Relaxed crystal structures

LiTi2N3 (Fddd), relaxed in r2SCAN:
{"group": "Fddd", "origin": 2, "cell": {"a": 5.96, "b": 8.426, "c": 17.812}, "sites": [["Li", "16g", 0.125, 0.125, 0.7064], ["Ti", "16g", 0.125, 0.125, 0.0408], ["Ti", "16g", 0.125, 0.125, 0.8722], ["N", "16e", 0.8907, 0.125, 0.125], ["N", "32h", 0.6156, 0.3844, 0.0455]]}

Li3Ti8N12 (Cmmm), relaxed in r2SCAN:
{"group": "Cmmm", "cell": {"a": 5.961, "b": 8.189, "c": 9.108}, "sites": [["Li", "2b", 0.5, 0, 0], ["Li", "4f", 0.25, 0.25, 0.5], ["Ti", "4k", 0, 0, 0.3353], ["Ti", "4l", 0, 0.5, 0.3382], ["Ti", "8m", 0.25, 0.25, 0.1598], ["N", "4h", 0.2498, 0, 0.5], ["N", "4i", 0, 0.255, 0], ["N", "8o", 0.2532, 0, 0.19], ["N", "8n", 0, 0.2492, 0.3134]]}

Li7Ti16N24 (Cmmm), relaxed in r2SCAN:
{"group": "Cmmm", "cell": {"a": 5.954, "b": 8.212, "c": 18.214}, "sites": [["Li", "2b", 0.5, 0, 0], ["Li", "8m", 0.25, 0.25, 0.249], ["Li", "2d", 0, 0, 0.5], ["Li", "2c", 0.5, 0, 0.5], ["Ti", "8m", 0.25, 0.25, 0.0799], ["Ti", "4k", 0, 0, 0.1666], ["Ti", "4l", 0, 0.5, 0.1686], ["Ti", "4k", 0, 0, 0.3303], ["Ti", "4l", 0, 0.5, 0.3309], ["Ti", "8m", 0.25, 0.25, 0.4187], ["N", "4i", 0, 0.2555, 0], ["N", "8o", 0.2532, 0, 0.0955], ["N", "8n", 0, 0.2491, 0.1569], ["N", "8o", 0.25, 0, 0.2515], ["N", "8n", 0, 0.2499, 0.3431], ["N", "8o", 0.25, 0, 0.4078], ["N", "4j", 0, 0.25, 0.5]]}

NaTi2N3 (Cmc21), relaxed in r2SCAN:
{"group": "Cmc2_1", "cell": {"a": 10.216, "b": 6.023, "c": 5.246}, "sites": [["Na", "4a", 0, 0.3366, 0.99], ["Ti", "8b", 0.1704, 0.8405, 0.0142], ["N", "8b", 0.2019, 0.8658, 0.3759], ["N", "4a", 0, 0.257, 0.4631]]}

LiTi2N3 (P-3m1), relaxed in r2SCAN:
{"group": "P-3m1", "cell": {"a": 2.994, "c": 7.426}, "sites": [["Li", "1a", 0, 0, 0], ["Ti", "2d", "1/3", "2/3", 0.3213], ["N", "1b", 0, 0, 0.5], ["N", "2d", "1/3", "2/3", 0.8063]]}

Li8Ti18N27 (P-31m), relaxed in r2SCAN:
{"group": "P-31m", "cell": {"a": 5.193, "c": 22.299}, "sites": [["Li", "2c", "1/3", "2/3", 0], ["Li", "2e", 0, 0, 0.3324], ["Li", "4h", "1/3", "2/3", 0.3325], ["Ti", "6k", 0.3304, 0, 0.1069], ["Ti", "6k", 0.6657, 0, 0.2262], ["Ti", "6k", 0.3333, 0, 0.4404], ["N", "6k", 0.6599, 0, 0.0668], ["N", "2e", 0, 0, 0.1679], ["N", "4h", "1/3", "2/3", 0.1684], ["N", "6k", 0.3332, 0, 0.2695], ["N", "6k", 0.6666, 0, 0.3982], ["N", "1b", 0, 0, 0.5], ["N", "2d", "1/3", "2/3", 0.5]]}

Li11Ti24N36 (P2/m), relaxed in r2SCAN:
{"group": "P2/m", "cell": {"a": 5.192, "b": 2.998, "c": 44.587, "beta": 89.88}, "sites": [["Li", "1a", 0, 0, 0], ["Li", "2m", 0.0073, 0, 0.1663], ["Li", "2n", 0.5069, 0.5, 0.1664], ["Li", "2m", 0.0041, 0, 0.3334], ["Li", "2n", 0.5041, 0.5, 0.3334], ["Li", "1c", 0, 0, 0.5], ["Li", "1h", 0.5, 0.5, 0.5], ["Ti", "2m", 0.3455, 0, 0.0526], ["Ti", "2n", 0.8412, 0.5, 0.0543], ["Ti", "2m", 0.6742, 0, 0.1134], ["Ti", "2n", 0.1749, 0.5, 0.1131], ["Ti", "2m", 0.3398, 0, 0.2204], ["Ti", "2n", 0.8399, 0.5, 0.2204], ["Ti", "2m", 0.672, 0, 0.28], ["Ti", "2n", 0.172, 0.5, 0.28], ["Ti", "2m", 0.3361, 0, 0.387], ["Ti", "2n", 0.8361, 0.5, 0.387], ["Ti", "2m", 0.6682, 0, 0.4465], ["Ti", "2n", 0.1682, 0.5, 0.4465], ["N", "2m", 0.6815, 0, 0.0345], ["N", "2n", 0.1709, 0.5, 0.0334], ["N", "2m", 0.0095, 0, 0.0847], ["N", "2n", 0.5073, 0.5, 0.0844], ["N", "2m", 0.3411, 0, 0.1351], ["N", "2n", 0.8406, 0.5, 0.1351], ["N", "2m", 0.6735, 0, 0.1994], ["N", "2n", 0.1735, 0.5, 0.1994], ["N", "2m", 0.0059, 0, 0.2503], ["N", "2n", 0.5059, 0.5, 0.2503], ["N", "2m", 0.3383, 0, 0.3013], ["N", "2n", 0.8383, 0.5, 0.3013], ["N", "2m", 0.6698, 0, 0.3658], ["N", "2n", 0.1698, 0.5, 0.3658], ["N", "2m", 0.0021, 0, 0.4168], ["N", "2n", 0.5021, 0.5, 0.4168], ["N", "2m", 0.3344, 0, 0.4677], ["N", "2n", 0.8344, 0.5, 0.4677]]}

LaTi6N9 (P-31m), relaxed in r2SCAN:
{"group": "P-31m", "cell": {"a": 5.197, "c": 8.403}, "sites": [["La", "1a", 0, 0, 0], ["Ti", "6k", 0.3357, 0, 0.3423], ["N", "6k", 0.6752, 0, 0.2299], ["N", "1b", 0, 0, 0.5], ["N", "2d", "1/3", "2/3", 0.5]]}

Li11Ti24N36 (Cmmm), relaxed in r2SCAN:
{"group": "Cmmm", "cell": {"a": 17.857, "b": 8.221, "c": 9.101}, "sites": [["Li", "2b", 0.5, 0, 0], ["Li", "4g", 0.1653, 0, 0], ["Li", "4g", 0.3341, 0, 0], ["Li", "4f", 0.25, 0.25, 0.5], ["Li", "8q", 0.0837, 0.2499, 0.5], ["Ti", "4k", 0, 0, 0.337], ["Ti", "4l", 0, 0.5, 0.3358], ["Ti", "8o", 0.1671, 0, 0.3382], ["Ti", "8o", 0.3341, 0, 0.3363], ["Ti", "8m", 0.25, 0.25, 0.1636], ["Ti", "16r", 0.0825, 0.2461, 0.1608], ["N", "4h", 0.0837, 0, 0.5], ["N", "4h", 0.2505, 0, 0.5], ["N", "4h", 0.4167, 0, 0.5], ["N", "4i", 0, 0.2526, 0], ["N", "8p", 0.166, 0.2488, 0], ["N", "8o", 0.0845, 0, 0.19], ["N", "8o", 0.2504, 0, 0.1851], ["N", "8o", 0.4169, 0, 0.1863], ["N", "8n", 0, 0.249, 0.3137], ["N", "16r", 0.167, 0.25, 0.3142]]}

Li11Ti24N36 (Cmm2), relaxed in r2SCAN:
{"group": "Cmm2", "cell": {"a": 17.82, "b": 8.216, "c": 9.158}, "sites": [["Li", "2b", 0, 0.5, 0], ["Li", "4d", 0.1686, 0, -0.0137], ["Li", "4d", 0.3339, 0, 0.0037], ["Li", "4c", 0.25, 0.25, 0.5112], ["Li", "8f", 0.0839, 0.25, 0.503], ["Ti", "2a", 0, 0, 0.3645], ["Ti", "2a", 0, 0, 0.6761], ["Ti", "2b", 0, 0.5, 0.3429], ["Ti", "2b", 0, 0.5, 0.6649], ["Ti", "4d", 0.1748, 0, 0.3552], ["Ti", "4d", 0.1664, 0, 0.6711], ["Ti", "4d", 0.3366, 0, 0.3384], ["Ti", "4d", 0.3356, 0, 0.6677], ["Ti", "4c", 0.25, 0.25, 0.1639], ["Ti", "4c", 0.25, 0.25, 0.8382], ["Ti", "8f", 0.0806, 0.2513, 0.1634], ["Ti", "8f", 0.0819, 0.2506, 0.8444], ["N", "4d", 0.0845, 0, 0.5025], ["N", "4d", 0.2494, 0, 0.5008], ["N", "4d", 0.4158, 0, 0.5038], ["N", "4e", 0, 0.2645, -0.0012], ["N", "8f", 0.1655, 0.2464, 0.0043], ["N", "4d", 0.0396, 0, 0.1553], ["N", "4d", 0.0847, 0, 0.8137], ["N", "4d", 0.2499, 0, 0.1905], ["N", "4d", 0.2501, 0, 0.8197], ["N", "4d", 0.4169, 0, 0.1869], ["N", "4d", 0.4161, 0, 0.8165], ["N", "4e", 0, 0.2534, 0.3217], ["N", "4e", 0, 0.2499, 0.6899], ["N", "8f", 0.1641, 0.2445, 0.3146], ["N", "8f", 0.1675, 0.2505, 0.688]]}

Li11Ti24N36 (Pmmm), relaxed in r2SCAN:
{"group": "Pmmm", "cell": {"a": 8.931, "b": 4.11, "c": 18.201}, "sites": [["Li", "2i", 0.3284, 0, 0], ["Li", "4x", 0.1673, 0.5, 0.2492], ["Li", "2t", 0.5, 0.5, 0.2495], ["Li", "1c", 0, 0, 0.5], ["Li", "2j", 0.3331, 0, 0.5], ["Ti", "4x", 0.1637, 0.5, 0.0795], ["Ti", "2t", 0.5, 0.5, 0.0823], ["Ti", "2q", 0, 0, 0.167], ["Ti", "4w", 0.3325, 0, 0.1683], ["Ti", "2q", 0, 0, 0.3305], ["Ti", "4w", 0.3335, 0, 0.331], ["Ti", "4x", 0.1666, 0.5, 0.4186], ["Ti", "2t", 0.5, 0.5, 0.4188], ["N", "1e", 0, 0.5, 0], ["N", "2k", 0.331, 0.5, 0], ["N", "4w", 0.1687, 0, 0.0954], ["N", "2s", 0.5, 0, 0.0928], ["N", "2r", 0, 0.5, 0.1566], ["N", "4x", 0.3346, 0.5, 0.1574], ["N", "4w", 0.167, 0, 0.2508], ["N", "2s", 0.5, 0, 0.2514], ["N", "2r", 0, 0.5, 0.3428], ["N", "4x", 0.3334, 0.5, 0.3432], ["N", "4w", 0.1665, 0, 0.4075], ["N", "2s", 0.5, 0, 0.4077], ["N", "1g", 0, 0.5, 0.5], ["N", "2l", 0.3333, 0.5, 0.5]]}
